Relaxed structures from a DFT study of Si on Ga's site next to interstitial O in InGaZnO4 (P2/m)

They can include metastable forms and reference structures, such as a clean host or a free molecule. Learned potentials proposed many of the starting structures, and made any amorphous part.

A periodic cell (Ga23In24O97SiZn24, charge -1), relaxed in HSEsol:
169
Lattice="-9.4319 3.2695 -8.5301 -1.9852 -9.8084 8.5301 -7.6937 6.5389 8.5301" pbc="T T T"
O -8.565 3.269 -5.298
O -11.337 4.995 -5.339
In -7.578 1.629 -4.285
In -10.421 3.288 -4.283
In -10.405 -0.038 -4.244
O -12.294 3.247 -3.306
O -6.621 0.008 -3.247
O -9.492 1.637 -3.167
O -9.474 -1.651 -3.137
Zn -12.349 -0.007 -1.301
Zn -6.589 -0.015 -1.269
Zn -12.333 3.268 -1.313
Zn -6.66 3.292 -1.306
Zn -12.324 6.523 -1.293
Ga -9.476 -1.642 -1.204
Ga -9.473 1.638 -1.228
Ga -3.787 1.652 -1.157
Ga -9.475 4.898 -1.23
Ga -15.153 8.169 -1.2
O -10.384 3.265 -1.056
O -10.385 -3.279 -1.001
O -10.38 0.001 -1.033
O -7.637 -1.647 -0.912
O -4.623 -0.07 -0.875
O -13.361 1.643 -0.931
O -7.635 1.628 -0.912
O -13.354 4.893 -0.913
O -3.387 -2.108 0.735
O -0.563 -0.959 0.67
O -3.941 1.929 0.817
O -9.47 -4.922 0.95
O -9.459 -1.638 0.909
O -9.466 1.645 0.915
O -15.205 4.938 0.89
O -9.487 4.897 0.899
O -15.063 8.114 0.914
O -12.481 -3.272 1.032
O -12.441 0.004 1
O -6.677 -0.009 1.013
O -12.427 3.272 1.03
O -6.793 3.308 1.026
O -12.39 6.516 1.039
O -6.719 -3.279 1.059
Ga -7.631 -4.914 1.229
Ga -13.361 -1.622 1.222
Ga -7.609 -1.63 1.207
Ga -13.346 1.643 1.198
Ga -7.616 1.617 1.205
Ga -13.366 4.907 1.202
Zn -10.399 -6.613 1.27
Zn -4.757 -3.36 1.273
Zn -10.498 -3.285 1.286
Zn -10.474 0.001 1.281
Zn -4.597 0.061 1.269
Zn -16.282 6.611 1.254
Si -1.914 -1.587 1.383
Zn -10.469 3.275 1.369
O -2.606 -0.048 1.477
O -1.866 -1.738 3.093
O -13.364 -1.614 3.15
O -7.637 -1.629 3.136
O -13.353 1.627 3.125
O -7.623 1.618 3.124
O -13.391 4.908 3.116
O -7.625 -4.929 3.161
O -4.79 -3.264 3.243
O -10.524 0.001 3.246
O -4.819 -0.01 3.244
O -16.25 3.282 3.246
O -7.671 4.912 3.209
O -16.236 6.537 3.249
O -13.317 8.177 3.18
O -10.52 -3.257 3.252
O -10.503 3.312 3.33
O -4.816 3.292 3.293
O -10.496 6.489 3.37
In -9.556 -4.902 4.229
In -6.696 -3.264 4.224
In -9.546 -1.634 4.242
In -3.853 -1.637 4.247
In -6.696 0.006 4.247
In -15.273 1.639 4.225
In -9.549 1.628 4.242
In -12.431 3.259 4.228
In -15.265 4.908 4.247
In -3.842 -4.911 4.28
In -12.397 -3.244 4.288
In -15.263 -1.624 4.306
In -12.407 0.004 4.261
In -3.841 1.637 4.255
In -6.7 3.269 4.268
In -12.429 6.53 4.262
In -6.696 -6.546 4.365
In -9.586 4.893 4.595
O -8.631 -6.544 5.241
O -8.579 -3.271 5.237
O -8.582 -0.016 5.248
O -14.325 3.258 5.227
O -2.881 -6.539 5.309
O -14.298 -3.271 5.27
O -2.872 -3.249 5.257
O -14.295 0.025 5.255
O -8.524 3.152 5.268
O -5.757 -8.214 5.45
O -11.451 -4.912 5.362
O -5.737 -4.851 5.358
O -11.448 -1.629 5.365
O -5.752 -1.631 5.36
O -11.468 1.619 5.36
O -5.731 1.624 5.379
O -17.151 1.66 5.362
O -11.681 4.885 5.365
O -9.67 4.851 6.947
Zn -8.636 -3.266 7.207
Zn -14.327 -0.001 7.229
Zn -8.641 0.007 7.218
Zn -14.348 3.257 7.185
Zn -2.934 -6.594 7.28
O -6.691 -6.478 7.326
Ga -5.767 -4.87 7.295
Ga -11.469 -1.658 7.306
Ga -5.767 -1.614 7.288
Ga -17.152 1.644 7.284
Ga -11.483 1.593 7.294
Ga -5.767 1.648 7.313
Zn -8.637 3.267 7.282
Ga -11.457 4.809 7.308
Zn -8.579 6.433 7.342
O -12.36 -3.285 7.456
O -6.68 -3.236 7.49
O -17.982 0.016 7.462
O -12.376 -0.041 7.469
O -6.678 0.011 7.489
O -12.429 3.194 7.476
O -6.673 3.28 7.513
O -9.638 -4.885 7.596
O -3.93 -4.914 7.605
O -15.294 -1.65 7.582
O -9.639 -1.634 7.621
O -15.332 1.637 7.636
O -9.655 1.626 7.62
O -3.906 -8.257 7.741
O -5.762 -4.837 9.415
O -5.751 -1.602 9.436
O -11.471 -1.683 9.461
O -11.488 1.52 9.451
O -8.739 -3.269 9.576
O -14.41 -0.01 9.554
O -8.737 0.008 9.557
O -8.841 3.287 9.606
Ga -4.116 -8.109 9.788
Ga -9.668 -4.881 9.827
Zn -6.779 -3.217 9.824
Ga -15.26 -1.659 9.778
Ga -9.634 -1.627 9.762
Zn -6.775 0.036 9.814
Ga -9.67 1.636 9.762
Zn -6.876 -6.352 9.886
Zn -12.443 -3.312 9.944
Zn -12.479 -0.069 9.888
O -9.635 -1.625 11.686
O -9.645 1.61 11.707
O -6.807 -3.275 11.793
O -12.521 -0.033 11.856
In -8.685 -3.273 12.811
In -11.533 -1.652 12.848
In -8.695 -0.011 12.8
O -7.731 -4.913 13.921
O -10.501 -3.191 13.851
